Relaxed surfaces of Mg2VO3 (P-3m1)

Miller indices refer to the conventional cell with roughly a = 3.0 Å, c = 7.3 Å. A slab's termination, or an adsorbate's site, needn't be the most stable one. Unless it was free, the lattice is the bulk crystal's, which may come from another functional.

A (10-12) slab (24 Mg, 36 O and 12 V atoms), relaxed in r2SCAN+U:
72
Lattice="5.9479 0 0 2.974 9.0637 0 0 0 25.2501" pbc="T T F"
V 2.932 0.007 7.318
V 5.906 0.007 7.318
O 1.467 1.599 7.338
O 4.441 1.599 7.338
O 4.46 4.536 7.317
O 7.434 4.536 7.317
Mg 2.971 6.018 7.347
Mg 5.944 6.018 7.347
O 4.44 7.481 7.271
O 7.414 7.481 7.271
Mg 2.966 3.051 7.367
Mg 5.94 3.051 7.367
O 3.002 0.095 9.445
O 5.976 0.095 9.445
Mg 1.489 1.566 9.434
Mg 4.463 1.566 9.434
Mg 4.461 4.537 9.436
Mg 7.435 4.537 9.436
O 2.998 6.005 9.418
O 5.972 6.005 9.418
V 4.513 7.579 9.432
V 7.486 7.579 9.432
O 2.969 3.052 9.457
O 5.943 3.052 9.457
O 4.435 4.516 11.529
O 7.409 4.516 11.529
Mg 2.972 0.076 11.57
Mg 5.946 0.076 11.57
O 1.49 1.556 11.558
O 4.464 1.556 11.558
Mg 2.971 3.048 11.553
Mg 5.945 3.048 11.553
V 2.919 6.095 11.567
V 5.893 6.095 11.567
O 4.436 7.679 11.599
O 7.41 7.679 11.599
O 2.97 0.083 13.692
O 5.944 0.083 13.692
Mg 1.489 1.563 13.68
Mg 4.463 1.563 13.68
O 2.999 3.024 13.651
O 5.973 3.024 13.651
V 1.542 4.607 13.683
V 4.516 4.607 13.683
O 3 6.187 13.721
O 5.974 6.187 13.721
Mg 4.464 7.655 13.697
Mg 7.438 7.655 13.697
Mg 2.972 0.073 15.816
Mg 5.946 0.073 15.816
O 1.459 1.544 15.805
O 4.433 1.544 15.805
V 2.922 3.124 15.818
V 5.896 3.124 15.818
O 4.437 4.698 15.832
O 7.41 4.698 15.832
Mg 2.974 6.166 15.814
Mg 5.948 6.166 15.814
O 4.466 7.651 15.794
O 7.44 7.651 15.794
O 0.02 0.04 17.912
O 2.993 0.04 17.912
V 1.529 1.632 17.932
V 4.503 1.632 17.932
Mg 4.464 4.684 17.903
Mg 7.438 4.684 17.903
O 2.975 6.167 17.933
O 5.949 6.167 17.933
Mg 4.469 7.652 17.883
Mg 7.443 7.652 17.883
O 2.995 3.221 17.979
O 5.969 3.221 17.979

A (10-13) slab (48 Mg, 72 O and 24 V atoms), relaxed in r2SCAN+U with the first 56 atoms held:
144
Lattice="5.9479 0 0 0 21.5202 0 0 0 25.0256" pbc="T T F"
O 1.462 10.425 10.594
O 4.436 10.425 10.594
O 0.025 21.185 10.594
O 2.999 21.185 10.594
Mg 1.489 1.107 10.856
Mg 4.463 1.107 10.856
Mg 2.972 11.867 10.856
Mg 5.946 11.867 10.856
O 2.97 2.568 11.139
O 5.944 2.568 11.139
O 1.491 13.328 11.139
O 4.465 13.328 11.139
Mg 1.489 4.029 11.421
Mg 4.463 4.029 11.421
Mg 2.972 14.79 11.421
Mg 5.946 14.79 11.421
O 0.025 5.472 11.684
O 2.999 5.472 11.684
O 1.462 16.232 11.684
O 4.436 16.232 11.684
V 1.54 7.011 12.033
V 4.514 7.011 12.033
V 2.92 17.771 12.033
V 5.894 17.771 12.033
O 0.025 8.551 12.382
O 2.999 8.551 12.382
O 1.462 19.311 12.382
O 4.436 19.311 12.382
Mg 1.489 9.993 12.644
Mg 4.463 9.993 12.644
Mg 2.972 20.753 12.644
Mg 5.946 20.753 12.644
O 1.491 0.694 12.927
O 4.465 0.694 12.927
O 2.97 11.454 12.927
O 5.944 11.454 12.927
Mg 2.972 2.155 13.209
Mg 5.946 2.155 13.209
Mg 1.489 12.915 13.209
Mg 4.463 12.915 13.209
O 1.462 3.597 13.472
O 4.436 3.597 13.472
O 0.025 14.357 13.472
O 2.999 14.357 13.472
V 2.92 5.137 13.821
V 5.894 5.137 13.821
V 1.54 15.897 13.821
V 4.514 15.897 13.821
O 1.462 6.676 14.17
O 4.436 6.676 14.17
O 0.025 17.436 14.17
O 2.999 17.436 14.17
Mg 2.972 8.118 14.432
Mg 5.946 8.118 14.432
Mg 1.489 18.878 14.432
Mg 4.463 18.878 14.432
Mg 1.481 5.089 7.24
Mg 4.455 5.089 7.24
Mg 0.006 15.849 7.24
Mg 2.98 15.849 7.24
O 2.968 6.425 7.58
O 5.942 6.425 7.58
O 1.493 17.186 7.58
O 4.467 17.186 7.58
Mg 1.489 7.865 7.91
Mg 4.463 7.865 7.91
Mg 2.972 18.625 7.91
Mg 5.946 18.625 7.91
O 0.019 9.255 8.129
O 2.993 9.255 8.129
O 1.468 20.015 8.129
O 4.442 20.015 8.129
V 2.937 0.021 8.478
V 5.911 0.021 8.478
V 1.524 10.781 8.478
V 4.498 10.781 8.478
O 1.468 1.522 8.841
O 4.442 1.522 8.841
O 0.019 12.282 8.841
O 2.992 12.282 8.841
Mg 2.964 2.907 9.045
Mg 5.938 2.907 9.045
Mg 1.497 13.667 9.045
Mg 4.471 13.667 9.045
O 1.485 4.436 9.274
O 4.459 4.436 9.274
O 0.002 15.197 9.274
O 2.976 15.197 9.274
Mg 2.969 5.909 9.633
Mg 5.943 5.909 9.633
Mg 1.492 16.67 9.633
Mg 4.466 16.67 9.633
O 1.46 7.349 9.917
O 4.434 7.349 9.917
O 0.027 18.109 9.917
O 3.001 18.109 9.917
V 2.92 8.89 10.255
V 5.894 8.89 10.255
V 1.54 19.65 10.255
V 4.514 19.65 10.255
O 1.489 9.58 14.701
O 4.463 9.58 14.701
O 2.972 20.34 14.701
O 5.946 20.34 14.701
Mg 1.487 0.259 14.975
Mg 4.461 0.259 14.975
Mg 0 11.019 14.975
Mg 2.974 11.019 14.975
O 0.014 1.689 15.309
O 2.988 1.689 15.309
O 1.473 12.449 15.309
O 4.447 12.449 15.309
V 1.522 3.294 15.699
V 4.496 3.294 15.699
V 2.939 14.054 15.699
V 5.913 14.054 15.699
O 0.022 4.834 15.926
O 2.996 4.834 15.926
O 1.465 15.594 15.926
O 4.439 15.594 15.926
Mg 1.493 6.229 16.189
Mg 4.466 6.229 16.189
Mg 2.968 16.989 16.189
Mg 5.942 16.989 16.189
O 2.972 7.707 16.508
O 5.945 7.707 16.508
O 1.489 18.468 16.508
O 4.463 18.468 16.508
Mg 1.486 9.112 16.733
Mg 4.46 9.112 16.733
Mg 0.001 19.872 16.733
Mg 2.975 19.872 16.733
O 0.004 10.573 17.041
O 2.978 10.573 17.041
O 1.483 21.333 17.041
O 4.456 21.333 17.041
V 2.928 1.338 17.336
V 5.902 1.338 17.336
V 1.533 12.098 17.336
V 4.507 12.098 17.336
O 1.446 2.44 17.648
O 4.42 2.44 17.648
O 0.041 13.2 17.648
O 3.015 13.2 17.648
